Relaxed crystal structures

Sc3Ir2In3 (P-62m), relaxed in r2SCAN:
{"group": "P-62m", "cell": {"a": 7.499, "c": 3.241}, "sites": [["Sc", "3f", 0.4216, 0, 0], ["Ir", "2d", "1/3", "2/3", 0.5], ["In", "3g", 0.7655, 0, 0.5]]}

Li2ScIn2 (I4/mmm), relaxed in r2SCAN:
{"group": "I4/mmm", "cell": {"a": 3.267, "c": 18.54}, "sites": [["Li", "4e", 0, 0, 0.2063], ["Sc", "2a", 0, 0, 0], ["In", "4e", 0, 0, 0.385]]}

Li2ScIn2 (R-3m), relaxed in r2SCAN:
{"group": "R-3m", "cell": {"a": 4.757, "c": 16.263}, "sites": [["Sc", "3a", 0, 0, 0], ["Li", "6c", 0, 0, 0.203], ["In", "6c", 0, 0, 0.409]]}

Sc3Co2In4 (P-6), relaxed in r2SCAN:
{"group": "P-6", "cell": {"a": 7.7, "c": 3.357}, "sites": [["Sc", "3j", 0.0436, 0.416, 0], ["Co", "1a", 0, 0, 0], ["Co", "1d", "1/3", "2/3", 0.5], ["In", "1f", "2/3", "1/3", 0.5], ["In", "3k", 0.2629, 0.2622, 0.5]]}

Sc5In2Bi2 (Cmce), relaxed in r2SCAN:
{"group": "Cmce", "cell": {"a": 14.88, "b": 7.755, "c": 7.761}, "sites": [["Sc", "4a", 0, 0, 0], ["Sc", "16g", 0.1313, 0.1663, 0.3345], ["In", "8f", 0, 0.1335, 0.6327], ["Bi", "8d", 0.2052, 0, 0]]}
